Relaxed point defects in GeAs4Se8 (F-43m)

Each is one defect in a periodic cell, named by the atoms that it adds and removes. Nearby atoms may have rearranged, and its site needn't be the most stable one. Unless it was free, the lattice is the bulk crystal's, which may come from another functional.

One Ge vacancy (As16Ge3Se32, charge +3, atomic moments summing to 0.7 μB), loosely relaxed in r2SCAN+rVV10:
51
Lattice="0 10.9749 0 -10.9749 0 0 0 0 10.9749" pbc="T T T"
Se -10.025 10.197 1.05
Se -1.244 9.497 1.248
As -6.695 1.334 1.333
Se -1.323 4.107 1.283
As -1.334 6.712 1.289
As -4.297 9.697 1.282
Se -4.295 1.354 1.372
Se -6.796 4.134 1.37
As -9.768 4.233 1.392
Se -9.679 6.645 1.397
Se -4.113 6.862 1.399
Se -6.694 9.63 1.354
As -9.785 1.182 4.135
Se -1.357 1.281 4.148
Se -6.853 1.362 4.111
Se -9.648 4.088 4.067
Se -1.424 6.856 4.117
Se -4.164 4.204 4.177
As -6.693 4.258 4.218
Se -6.771 6.811 4.182
Se -4.109 9.592 4.151
As -4.24 6.735 4.255
Se -9.689 9.58 4.328
As -1.41 9.664 4.301
Ge -10.963 5.536 5.449
Ge -5.425 0.07 5.513
Se -9.622 1.405 6.529
As -1.249 1.377 6.67
As -4.22 4.259 6.748
As -9.802 9.674 6.741
Se -6.786 4.189 6.809
Se -1.34 4.161 6.829
As -6.705 6.741 6.756
Se -4.173 6.819 6.798
Se -1.365 9.707 6.811
Se -4.05 1.399 6.917
Se -9.657 6.925 6.891
Se -6.794 9.654 6.869
Se -6.588 1.413 9.595
Se -0.969 1.358 9.623
Se -4.053 4.092 9.618
Se -9.599 4.383 9.593
Se -6.855 6.871 9.619
Se -4.272 9.644 9.645
As -6.671 9.73 9.566
As -4.198 1.338 9.715
As -1.179 4.224 9.684
As -9.741 6.773 9.738
Se -1.341 6.754 9.704
Se -9.88 0.347 9.898
Ge -5.446 5.488 10.947
